Relaxed structures: Pm-3m CoAl(111) on Fm-3m Cu(111)

3 cells of CoAl(111) on 7 of Cu(111), with [1-21] along [2-31]; the film is strained by −3.2% and −3.2% in the plane and +1.4% along its normal. The learned potential PET-MAD placed the film on the substrate, for up to three pairs of terminations. DFT then relaxed up to 6 Å on each side of the interface, with the rest of the substrate held and the rest of the film rigid, and the same atoms of each slab alone.

The interface (24 Al, 24 Co and 42 Cu atoms), relaxed in r2SCAN+rVV10:
90
Lattice="-1.262 6.5574 0 -5.0479 -4.3716 0 0 0 38.4" pbc="T T F"
Cu -5.047 -1.462 7.083
Cu -2.523 -1.462 7.083
Cu -3.785 0.724 7.083
Cu -1.261 0.724 7.083
Cu -5.047 2.91 7.083
Cu -2.523 2.91 7.083
Cu -1.261 5.095 7.083
Cu -5.048 -2.92 9.111
Cu -3.786 -0.734 9.111
Cu -1.262 -0.734 9.111
Cu -5.048 1.452 9.111
Cu -2.524 1.452 9.111
Cu -3.786 3.638 9.111
Cu -1.262 3.638 9.111
Cu -3.781 -2.184 11.143
Cu -5.043 0.002 11.143
Cu -2.519 0.002 11.143
Cu -6.305 2.188 11.143
Cu -3.781 2.188 11.143
Cu -1.257 2.188 11.143
Cu -2.519 4.374 11.143
Cu -5.047 -1.431 13.185
Cu -2.538 -1.449 13.211
Cu -3.779 0.739 13.209
Cu -1.264 0.719 13.21
Cu -5.049 2.918 13.158
Cu -2.508 2.902 13.184
Cu -1.287 5.095 13.186
Cu -5.028 -2.876 15.176
Cu -5.089 1.453 15.176
Cu -3.761 3.606 15.178
Cu -1.308 -0.758 15.297
Cu -3.789 -0.677 15.294
Cu -2.476 1.431 15.299
Cu -1.263 3.641 15.264
Cu -3.682 -2.204 17.158
Cu -0.027 0.101 17.155
Cu -3.854 2.114 17.16
Cu -5.107 0.071 17.354
Cu -1.166 2.211 17.356
Cu -2.548 4.29 17.357
Cu -2.519 0.009 17.953
Co -4.401 -1.349 19.163
Co -2.755 2.323 19.162
Co -1.66 5.615 19.163
Al -4.519 0.865 19.748
Al -0.779 1.318 19.751
Al -3.518 4.408 19.752
Co -2.52 0.012 20.68
Co -5.043 2.927 20.736
Co -1.257 3.655 20.727
Al -4.222 -1.434 21.521
Al -2.92 2.21 21.52
Al -1.676 5.818 21.52
Co -4.609 0.752 22.351
Co -0.834 1.453 22.351
Co -3.376 4.39 22.352
Al -1.257 3.655 23.148
Al -2.519 0.013 23.153
Al -5.043 2.927 23.164
Co -4.203 -1.443 23.999
Co -2.937 2.2 23.999
Co -1.678 5.839 23.999
Al -4.622 0.741 24.821
Al -0.836 1.47 24.821
Al -3.36 4.384 24.821
Co -2.518 0.013 25.646
Co -5.043 2.927 25.646
Co -1.257 3.655 25.646
Al -4.201 -1.444 26.461
Al -2.939 2.199 26.461
Al -1.677 5.842 26.461
Co -4.622 0.741 27.272
Co -0.836 1.47 27.272
Co -3.36 4.384 27.272
Al -2.518 0.013 28.106
Al -5.042 2.927 28.106
Al -1.256 3.656 28.106
Co -4.201 -1.445 28.891
Co -2.939 2.198 28.891
Co -1.677 5.841 28.891
Al -4.621 0.741 29.813
Al -0.835 1.47 29.813
Al -3.359 4.384 29.813
Co -2.517 0.012 30.507
Co -5.041 2.926 30.507
Co -1.255 3.655 30.507
Al -4.2 -1.444 31.406
Al -2.938 2.199 31.406
Al -1.676 5.842 31.406

The strained slab of Pm-3m CoAl(111) alone (24 Al and 24 Co atoms), relaxed in r2SCAN+rVV10:
48
Lattice="-1.262 6.5574 0 -5.0479 -4.3716 0 0 0 25.6" pbc="T T F"
Co -4.209 -1.439 6.663
Co -2.947 2.204 6.669
Co -1.685 5.847 6.668
Al -4.628 0.745 7.33
Al -0.841 1.476 7.33
Al -3.368 4.39 7.33
Co -2.524 0.019 8.187
Co -5.048 2.93 8.187
Co -1.265 3.661 8.187
Al -4.207 -1.44 9.005
Al -2.945 2.203 9.008
Al -1.683 5.846 9.008
Co -4.627 0.746 9.858
Co -0.841 1.475 9.858
Co -3.366 4.389 9.858
Al -2.524 0.017 10.649
Al -5.048 2.932 10.649
Al -1.262 3.66 10.649
Co -4.206 -1.44 11.499
Co -2.944 2.203 11.499
Co -1.682 5.846 11.499
Al -4.626 0.746 12.322
Al -0.84 1.474 12.322
Al -3.364 4.388 12.322
Co -2.523 0.017 13.146
Co -5.047 2.931 13.146
Co -1.261 3.66 13.146
Al -4.205 -1.44 13.961
Al -2.943 2.203 13.961
Al -1.681 5.846 13.961
Co -4.626 0.746 14.772
Co -0.84 1.474 14.772
Co -3.364 4.388 14.772
Al -2.522 0.017 15.606
Al -5.046 2.932 15.606
Al -1.26 3.66 15.606
Co -4.205 -1.44 16.392
Co -2.944 2.203 16.392
Co -1.682 5.846 16.392
Al -4.625 0.746 17.313
Al -0.84 1.475 17.313
Al -3.364 4.389 17.313
Co -2.521 0.016 18.007
Co -5.045 2.931 18.007
Co -1.259 3.659 18.007
Al -4.204 -1.44 18.906
Al -2.942 2.203 18.906
Al -1.68 5.846 18.906

The interface (24 Al, 24 Co and 42 Cu atoms), relaxed in r2SCAN+rVV10:
90
Lattice="-1.262 6.5574 0 -5.0479 -4.3716 0 0 0 38.4" pbc="T T F"
Cu -5.047 -1.462 7.095
Cu -2.523 -1.462 7.095
Cu -3.785 0.724 7.095
Cu -1.261 0.724 7.095
Cu -5.047 2.91 7.095
Cu -2.523 2.91 7.095
Cu -1.261 5.095 7.095
Cu -5.048 -2.92 9.122
Cu -3.786 -0.734 9.122
Cu -1.262 -0.734 9.122
Cu -5.048 1.452 9.122
Cu -2.524 1.452 9.122
Cu -3.786 3.638 9.122
Cu -1.262 3.638 9.122
Cu -3.781 -2.184 11.155
Cu -5.043 0.002 11.155
Cu -2.519 0.002 11.155
Cu -6.305 2.188 11.155
Cu -3.781 2.188 11.155
Cu -1.257 2.188 11.155
Cu -2.519 4.374 11.155
Cu -5.069 -1.474 13.209
Cu -2.514 -1.443 13.208
Cu -3.782 0.727 13.161
Cu -1.232 0.716 13.206
Cu -5.047 2.941 13.207
Cu -2.534 2.911 13.211
Cu -1.25 5.086 13.21
Cu -3.819 -0.742 15.186
Cu -2.482 1.41 15.182
Cu -5.018 1.49 15.182
Cu -1.185 -0.769 15.284
Cu -1.314 3.593 15.29
Cu -3.783 3.708 15.277
Cu -5.037 -2.924 15.368
Cu -2.544 -0.084 17.131
Cu -5.076 0.063 17.128
Cu -3.679 2.187 17.116
Cu -3.778 -2.115 17.439
Cu -1.304 2.114 17.44
Cu -6.204 2.152 17.437
Cu -2.494 4.356 18.153
Al -5.361 -0.854 19.227
Al -1.591 0.093 19.23
Al -4.296 2.887 19.227
Co -3.262 -1.465 20.017
Co -5.878 1.373 20.014
Co -2.112 2.22 20.017
Al -5.012 -2.934 20.81
Al -3.751 0.709 20.778
Al -2.489 4.353 20.839
Co -5.42 -0.753 21.667
Co -1.649 -0.006 21.669
Co -4.181 2.886 21.667
Al -3.325 -1.476 22.466
Al -5.855 1.433 22.466
Al -2.071 2.17 22.467
Co -5.012 -2.935 23.312
Co -3.751 0.708 23.312
Co -2.488 4.351 23.319
Al -5.431 -0.75 24.127
Al -1.648 -0.017 24.127
Al -4.173 2.892 24.127
Co -3.33 -1.477 24.963
Co -5.854 1.437 24.963
Co -2.068 2.166 24.963
Al -5.013 -2.934 25.787
Al -3.751 0.709 25.787
Al -2.489 4.352 25.787
Co -5.434 -0.749 26.594
Co -1.648 -0.02 26.594
Co -4.172 2.894 26.594
Al -3.33 -1.477 27.432
Al -5.854 1.437 27.432
Al -2.068 2.166 27.432
Co -5.013 -2.935 28.219
Co -3.751 0.708 28.219
Co -2.489 4.351 28.219
Al -5.433 -0.749 29.07
Al -1.647 -0.02 29.07
Al -4.171 2.894 29.07
Co -3.331 -1.478 29.863
Co -5.855 1.436 29.863
Co -2.069 2.165 29.863
Al -5.013 -2.935 30.745
Al -3.751 0.708 30.745
Al -2.489 4.351 30.745
Co -5.433 -0.749 31.413
Co -1.647 -0.02 31.413
Co -4.171 2.894 31.413

The strained slab of Pm-3m CoAl(111) alone (24 Al and 24 Co atoms), relaxed in r2SCAN+rVV10:
48
Lattice="-1.262 6.5574 0 -5.0479 -4.3716 0 0 0 25.6" pbc="T T F"
Al -5.43 -0.749 6.608
Al -1.644 -0.021 6.608
Al -4.168 2.894 6.608
Co -3.325 -1.478 7.556
Co -5.849 1.436 7.556
Co -2.063 2.165 7.556
Al -5.005 -2.936 8.233
Al -3.743 0.707 8.233
Al -2.481 4.35 8.233
Co -5.427 -0.75 9.178
Co -1.641 -0.022 9.178
Co -4.165 2.893 9.178
Al -3.322 -1.479 9.956
Al -5.846 1.435 9.956
Al -2.06 2.164 9.956
Co -5.005 -2.937 10.815
Co -3.743 0.706 10.815
Co -2.481 4.349 10.815
Al -5.425 -0.751 11.613
Al -1.639 -0.022 11.613
Al -4.163 2.892 11.613
Co -3.321 -1.48 12.456
Co -5.845 1.435 12.456
Co -2.059 2.163 12.456
Al -5.003 -2.937 13.28
Al -3.741 0.706 13.28
Al -2.479 4.349 13.28
Co -5.424 -0.752 14.087
Co -1.638 -0.023 14.087
Co -4.162 2.891 14.087
Al -3.321 -1.48 14.925
Al -5.845 1.434 14.925
Al -2.059 2.163 14.925
Co -5.004 -2.937 15.712
Co -3.742 0.705 15.712
Co -2.48 4.348 15.712
Al -5.424 -0.752 16.563
Al -1.638 -0.023 16.563
Al -4.162 2.891 16.563
Co -3.321 -1.481 17.355
Co -5.845 1.434 17.355
Co -2.059 2.162 17.355
Al -5.003 -2.938 18.238
Al -3.741 0.706 18.238
Al -2.479 4.349 18.238
Co -5.424 -0.751 18.906
Co -1.638 -0.023 18.906
Co -4.162 2.892 18.906
